Relaxed structures from a DFT study of MoOI2 adsorbed on Mo(110) precovered with 10.7 O per nm²

They can include metastable forms and reference structures, such as a clean host or a free molecule. Learned potentials proposed many of the starting structures, and made any amorphous part.

A slab (I2Mo65O13), relaxed in rev-vdW-DF2 with the first 32 atoms held:
80
Lattice="10.9074 0 0 -3.6358 10.2836 0 0 0 25" pbc="T T F"
Mo 0 0 6
Mo 2.727 0 6
Mo 5.454 0 6
Mo 8.181 0 6
Mo -0.909 2.571 6
Mo 1.818 2.571 6
Mo 4.545 2.571 6
Mo 7.272 2.571 6
Mo -1.818 5.142 6
Mo 0.909 5.142 6
Mo 3.636 5.142 6
Mo 6.363 5.142 6
Mo -2.727 7.713 6
Mo 0 7.713 6
Mo 2.727 7.713 6
Mo 5.454 7.713 6
Mo 0.909 1.285 8.226
Mo 3.636 1.285 8.226
Mo 6.363 1.285 8.226
Mo 9.089 1.285 8.226
Mo 0 3.856 8.226
Mo 2.727 3.856 8.226
Mo 5.454 3.856 8.226
Mo 8.181 3.856 8.226
Mo -0.909 6.427 8.226
Mo 1.818 6.427 8.226
Mo 4.545 6.427 8.226
Mo 7.272 6.427 8.226
Mo -1.818 8.998 8.226
Mo 0.909 8.998 8.226
Mo 3.636 8.998 8.226
Mo 6.363 8.998 8.226
Mo 4.511 2.596 10.439
Mo 7.235 2.579 10.445
Mo 1.759 10.279 10.428
Mo 7.218 10.276 10.445
Mo 2.669 0.033 10.46
Mo 8.103 -0.001 10.465
Mo 1.753 2.603 10.459
Mo 9.942 2.584 10.482
Mo -1.79 5.143 10.473
Mo 0.94 5.128 10.532
Mo 3.653 5.154 10.464
Mo 6.408 5.156 10.466
Mo -2.728 7.719 10.473
Mo 0.004 7.723 10.469
Mo 2.731 7.728 10.469
Mo 5.439 7.726 10.457
Mo 0.528 1.234 12.604
Mo 3.374 1.322 12.6
Mo 6.068 1.284 12.613
Mo 8.686 1.253 12.712
Mo 5.712 3.947 12.727
Mo 3.044 4.03 12.748
Mo -0.869 6.543 12.696
Mo 7.293 6.469 12.732
Mo 1.851 6.552 12.73
Mo 4.569 6.576 12.688
Mo -1.962 9.035 12.717
Mo 6.219 9.02 12.695
Mo 0.754 9.061 12.656
Mo 8.659 3.902 12.831
Mo 3.474 9.065 12.827
Mo 0.445 3.881 13.033
O 1.931 2.494 13.632
O -0.845 2.443 13.718
O -0.588 10.017 13.831
O 4.415 4.915 13.889
O -2.22 7.406 13.902
O 5.987 7.393 13.922
O 0.521 7.482 13.905
O 4.957 9.927 13.937
O -3.303 9.953 13.884
O 7.197 4.759 13.997
O -0.939 4.957 13.956
O 1.759 5.001 14.015
O 3.247 7.422 13.957
Mo 6.939 2.753 14.515
I 5.933 0.124 15.173
I 6.122 3.394 16.975

A slab (I2Mo65O13), relaxed in rev-vdW-DF2 with the first 32 atoms held:
80
Lattice="10.9074 0 0 -3.6358 10.2836 0 0 0 25" pbc="T T F"
Mo 0 0 6
Mo 2.727 0 6
Mo 5.454 0 6
Mo 8.181 0 6
Mo -0.909 2.571 6
Mo 1.818 2.571 6
Mo 4.545 2.571 6
Mo 7.272 2.571 6
Mo -1.818 5.142 6
Mo 0.909 5.142 6
Mo 3.636 5.142 6
Mo 6.363 5.142 6
Mo -2.727 7.713 6
Mo 0 7.713 6
Mo 2.727 7.713 6
Mo 5.454 7.713 6
Mo 0.909 1.285 8.226
Mo 3.636 1.285 8.226
Mo 6.363 1.285 8.226
Mo 9.089 1.285 8.226
Mo 0 3.856 8.226
Mo 2.727 3.856 8.226
Mo 5.454 3.856 8.226
Mo 8.181 3.856 8.226
Mo -0.909 6.427 8.226
Mo 1.818 6.427 8.226
Mo 4.545 6.427 8.226
Mo 7.272 6.427 8.226
Mo -1.818 8.998 8.226
Mo 0.909 8.998 8.226
Mo 3.636 8.998 8.226
Mo 6.363 8.998 8.226
Mo 2.735 7.685 10.419
Mo 8.2 0 10.458
Mo 1.859 2.541 10.493
Mo 4.593 2.535 10.5
Mo 7.314 2.544 10.498
Mo -0.882 2.566 10.46
Mo -1.798 5.147 10.467
Mo 0.934 5.126 10.462
Mo 3.667 5.125 10.48
Mo 6.391 5.125 10.474
Mo -2.716 7.702 10.458
Mo 0.006 7.712 10.474
Mo 5.468 7.698 10.462
Mo -3.624 10.279 10.471
Mo -0.889 10.274 10.458
Mo 1.846 10.27 10.468
Mo 0.908 8.88 12.616
Mo 3.576 8.87 12.604
Mo 6.324 8.89 12.622
Mo 1.078 1.284 12.669
Mo 0.12 3.819 12.697
Mo 2.873 3.796 12.731
Mo 5.585 3.792 12.736
Mo 8.308 3.832 12.701
Mo 1.864 6.312 12.69
Mo 4.603 6.318 12.709
Mo -0.857 6.36 12.714
Mo 7.309 6.376 12.737
Mo -1.846 8.978 12.729
Mo 3.835 1.193 12.777
Mo 6.59 1.199 12.82
Mo 9.258 1.234 12.81
O 2.196 7.973 13.836
O 2.366 0.322 13.882
O 4.181 2.845 13.923
O 1.457 2.891 13.88
O 6.937 2.9 13.911
O 9.621 2.926 13.896
O 0.464 5.442 13.906
O 3.19 5.426 13.905
O 5.907 5.449 13.926
O 8.639 5.462 13.906
O -0.49 8.033 13.857
O 7.655 8.053 13.884
O 4.909 8.291 14.094
Mo 4.547 10.126 14.711
I 5.697 0.419 15.527
I 10.563 0.564 15.642

A slab (I2Mo65O13), relaxed in rev-vdW-DF2 with the first 32 atoms held:
80
Lattice="10.9074 0 0 -3.6358 10.2836 0 0 0 25" pbc="T T F"
Mo 0 0 6
Mo 2.727 0 6
Mo 5.454 0 6
Mo 8.181 0 6
Mo -0.909 2.571 6
Mo 1.818 2.571 6
Mo 4.545 2.571 6
Mo 7.272 2.571 6
Mo -1.818 5.142 6
Mo 0.909 5.142 6
Mo 3.636 5.142 6
Mo 6.363 5.142 6
Mo -2.727 7.713 6
Mo 0 7.713 6
Mo 2.727 7.713 6
Mo 5.454 7.713 6
Mo 0.909 1.285 8.226
Mo 3.636 1.285 8.226
Mo 6.363 1.285 8.226
Mo 9.089 1.285 8.226
Mo 0 3.856 8.226
Mo 2.727 3.856 8.226
Mo 5.454 3.856 8.226
Mo 8.181 3.856 8.226
Mo -0.909 6.427 8.226
Mo 1.818 6.427 8.226
Mo 4.545 6.427 8.226
Mo 7.272 6.427 8.226
Mo -1.818 8.998 8.226
Mo 0.909 8.998 8.226
Mo 3.636 8.998 8.226
Mo 6.363 8.998 8.226
Mo 7.27 2.54 10.416
Mo -1.799 5.128 10.44
Mo 2.748 0.005 10.468
Mo -0.901 2.558 10.463
Mo 1.838 2.562 10.46
Mo 4.555 2.568 10.482
Mo 0.925 5.126 10.472
Mo 3.66 5.127 10.459
Mo 6.407 5.117 10.475
Mo -2.697 7.693 10.48
Mo 0.023 7.703 10.463
Mo 2.756 7.68 10.496
Mo 5.503 7.674 10.501
Mo -3.606 10.27 10.465
Mo 1.831 10.259 10.47
Mo 4.562 10.258 10.477
Mo 9.118 1.147 12.649
Mo 5.485 3.761 12.64
Mo 0.064 3.89 12.632
Mo 3.684 1.226 12.717
Mo 6.405 1.177 12.691
Mo 0.908 1.29 12.739
Mo 8.209 3.702 12.697
Mo 2.753 3.847 12.74
Mo -0.829 6.416 12.687
Mo 1.979 6.43 12.66
Mo 3.758 8.916 12.736
Mo 6.479 8.908 12.715
Mo -1.693 8.99 12.694
Mo 1.009 8.961 12.721
Mo 4.723 6.321 12.76
Mo 7.464 6.292 12.824
O 2.251 0.341 13.894
O 4.999 0.296 13.912
O 7.732 0.273 13.891
O 10.424 0.323 13.889
O 6.756 2.832 13.865
O 1.311 2.925 13.879
O 4.088 2.891 13.868
O 3.254 5.484 13.893
O -0.395 8.02 13.884
O 2.333 8.007 13.895
O 5.08 7.96 13.915
O 7.828 8.05 13.875
O -0.074 5.249 14.267
Mo 9.145 4.566 14.786
I 6.829 5.713 15.577
I 9.323 2.679 16.572

A slab (I2Mo65O13), relaxed in rev-vdW-DF2 with the first 32 atoms held:
80
Lattice="10.9074 0 0 -3.6358 10.2836 0 0 0 25" pbc="T T F"
Mo 0 0 6
Mo 2.727 0 6
Mo 5.454 0 6
Mo 8.181 0 6
Mo -0.909 2.571 6
Mo 1.818 2.571 6
Mo 4.545 2.571 6
Mo 7.272 2.571 6
Mo -1.818 5.142 6
Mo 0.909 5.142 6
Mo 3.636 5.142 6
Mo 6.363 5.142 6
Mo -2.727 7.713 6
Mo 0 7.713 6
Mo 2.727 7.713 6
Mo 5.454 7.713 6
Mo 0.909 1.285 8.226
Mo 3.636 1.285 8.226
Mo 6.363 1.285 8.226
Mo 9.089 1.285 8.226
Mo 0 3.856 8.226
Mo 2.727 3.856 8.226
Mo 5.454 3.856 8.226
Mo 8.181 3.856 8.226
Mo -0.909 6.427 8.226
Mo 1.818 6.427 8.226
Mo 4.545 6.427 8.226
Mo 7.272 6.427 8.226
Mo -1.818 8.998 8.226
Mo 0.909 8.998 8.226
Mo 3.636 8.998 8.226
Mo 6.363 8.998 8.226
Mo 4.57 2.546 10.45
Mo 1.845 2.556 10.411
Mo 9.985 2.558 10.416
Mo -3.615 10.267 10.449
Mo 7.289 2.565 10.461
Mo -1.78 5.111 10.515
Mo 0.941 5.128 10.495
Mo 3.647 5.137 10.473
Mo 6.403 5.102 10.493
Mo -2.697 7.674 10.463
Mo 0.022 7.682 10.502
Mo 2.74 7.711 10.464
Mo 5.471 7.691 10.477
Mo -0.884 10.273 10.459
Mo 1.829 10.276 10.467
Mo 4.552 10.282 10.472
Mo 0.881 1.18 12.617
Mo 9.098 1.166 12.616
Mo 0.133 3.677 12.566
Mo 5.607 3.835 12.647
Mo 3.619 1.253 12.699
Mo 6.365 1.268 12.729
Mo 2.908 3.794 12.686
Mo 4.678 6.385 12.718
Mo 7.441 6.353 12.723
Mo -1.766 8.885 12.67
Mo 3.713 8.948 12.71
Mo 6.423 8.881 12.708
Mo 0.995 8.973 12.699
Mo 1.935 6.409 12.774
Mo 8.382 3.774 12.875
Mo -0.724 6.397 12.938
O 2.171 0.275 13.807
O 10.413 0.272 13.829
O 4.954 0.336 13.884
O 7.722 0.316 13.869
O 6.831 2.883 13.912
O 5.993 5.436 13.865
O 5.021 8.003 13.915
O 7.739 7.989 13.903
O -0.445 8.148 13.923
O 2.327 8.078 13.895
O 3.2 5.442 14.024
O 8.724 5.474 13.985
O 0.64 6.125 14.483
Mo 1.375 4.405 14.626
I 3.423 2.685 15.433
I -0.943 3.07 15.369

A slab (I2Mo65O13), relaxed in rev-vdW-DF2 with the first 32 atoms held:
80
Lattice="10.9074 0 0 -3.6358 10.2836 0 0 0 25" pbc="T T F"
Mo 0 0 6
Mo 2.727 0 6
Mo 5.454 0 6
Mo 8.181 0 6
Mo -0.909 2.571 6
Mo 1.818 2.571 6
Mo 4.545 2.571 6
Mo 7.272 2.571 6
Mo -1.818 5.142 6
Mo 0.909 5.142 6
Mo 3.636 5.142 6
Mo 6.363 5.142 6
Mo -2.727 7.713 6
Mo 0 7.713 6
Mo 2.727 7.713 6
Mo 5.454 7.713 6
Mo 0.909 1.285 8.226
Mo 3.636 1.285 8.226
Mo 6.363 1.285 8.226
Mo 9.089 1.285 8.226
Mo 0 3.856 8.226
Mo 2.727 3.856 8.226
Mo 5.454 3.856 8.226
Mo 8.181 3.856 8.226
Mo -0.909 6.427 8.226
Mo 1.818 6.427 8.226
Mo 4.545 6.427 8.226
Mo 7.272 6.427 8.226
Mo -1.818 8.998 8.226
Mo 0.909 8.998 8.226
Mo 3.636 8.998 8.226
Mo 6.363 8.998 8.226
Mo 1.827 2.539 10.401
Mo 10.005 2.512 10.427
Mo 5.442 7.703 10.429
Mo 7.273 10.207 10.391
Mo 4.56 10.277 10.444
Mo 5.447 0.041 10.464
Mo 4.523 2.603 10.511
Mo 7.299 2.579 10.488
Mo -1.786 5.094 10.464
Mo 0.924 5.1 10.469
Mo 6.399 5.143 10.48
Mo 3.604 5.15 10.511
Mo -2.675 7.678 10.47
Mo 0.032 7.682 10.457
Mo 2.694 7.735 10.512
Mo -0.888 10.241 10.457
Mo 0.937 1.068 12.505
Mo 0.095 3.54 12.603
Mo 9.208 1.115 12.698
Mo 6.478 1.378 12.695
Mo 5.556 3.929 12.717
Mo -0.887 6.16 12.651
Mo 7.366 6.317 12.653
Mo 4.639 6.505 12.668
Mo 6.481 8.827 12.708
Mo 3.73 9.089 12.694
Mo 0.983 9.421 12.738
Mo 3.534 1.688 12.822
Mo 8.319 3.693 12.788
Mo -1.68 8.897 12.796
Mo 2.643 4.34 12.925
Mo 1.731 6.886 12.984
O 1.815 2.562 13.587
O -0.042 7.786 13.596
O 0.819 5.174 13.688
O 7.743 0.394 13.907
O 4.898 0.754 13.892
O 6.821 2.981 13.947
O 4.083 3.374 13.93
O 8.634 5.376 13.91
O 5.945 5.589 13.879
O 5.011 8.107 13.878
O 3.188 5.95 13.972
O 2.306 8.508 13.997
O -1.865 9.284 14.79
Mo -3.478 10.06 14.752
I 9.888 2.484 15.182
I 5.89 9.361 16.768

A slab (Mo64O12), relaxed in rev-vdW-DF2 with the first 32 atoms held:
76
Lattice="10.9074 0 0 -3.6358 10.2836 0 0 0 25" pbc="T T F"
Mo 0 0 6
Mo 2.727 0 6
Mo 5.454 0 6
Mo 8.181 0 6
Mo -0.909 2.571 6
Mo 1.818 2.571 6
Mo 4.545 2.571 6
Mo 7.272 2.571 6
Mo -1.818 5.142 6
Mo 0.909 5.142 6
Mo 3.636 5.142 6
Mo 6.363 5.142 6
Mo -2.727 7.713 6
Mo 0 7.713 6
Mo 2.727 7.713 6
Mo 5.454 7.713 6
Mo 0.909 1.285 8.226
Mo 3.636 1.285 8.226
Mo 6.363 1.285 8.226
Mo 9.089 1.285 8.226
Mo 0 3.856 8.226
Mo 2.727 3.856 8.226
Mo 5.454 3.856 8.226
Mo 8.181 3.856 8.226
Mo -0.909 6.427 8.226
Mo 1.818 6.427 8.226
Mo 4.545 6.427 8.226
Mo 7.272 6.427 8.226
Mo -1.818 8.998 8.226
Mo 0.909 8.998 8.226
Mo 3.636 8.998 8.226
Mo 6.363 8.998 8.226
Mo 1.854 10.256 10.446
Mo 4.571 10.267 10.41
Mo 1.838 2.548 10.489
Mo 4.582 2.536 10.482
Mo 7.295 2.539 10.488
Mo -0.898 2.551 10.472
Mo -1.809 5.136 10.489
Mo 0.922 5.13 10.483
Mo 3.656 5.131 10.483
Mo 6.39 5.125 10.476
Mo -2.7 7.693 10.459
Mo 0.015 7.705 10.49
Mo 2.755 7.706 10.463
Mo 5.478 7.703 10.469
Mo -3.622 10.257 10.456
Mo -0.884 10.262 10.464
Mo 6.532 1.185 12.644
Mo 1.031 1.288 12.647
Mo 6.343 9.001 12.584
Mo 3.828 1.164 12.725
Mo 9.264 1.257 12.662
Mo 0.114 3.841 12.737
Mo 2.858 3.769 12.728
Mo 5.575 3.778 12.731
Mo 8.315 3.842 12.732
Mo 1.858 6.325 12.726
Mo 4.564 6.293 12.657
Mo -0.869 6.38 12.739
Mo 0.956 8.9 12.658
Mo 3.66 8.947 12.668
Mo -1.82 9.006 12.74
Mo 7.259 6.418 12.754
O 6.914 2.742 13.844
O 2.342 0.361 13.861
O 4.196 2.795 13.89
O 9.628 2.811 13.887
O 1.429 2.864 13.884
O 3.191 5.417 13.901
O 5.872 5.449 13.903
O 0.45 5.452 13.943
O 8.601 5.478 13.919
O 2.335 8.032 13.859
O -0.454 8.075 13.872
O 7.596 8.13 13.864
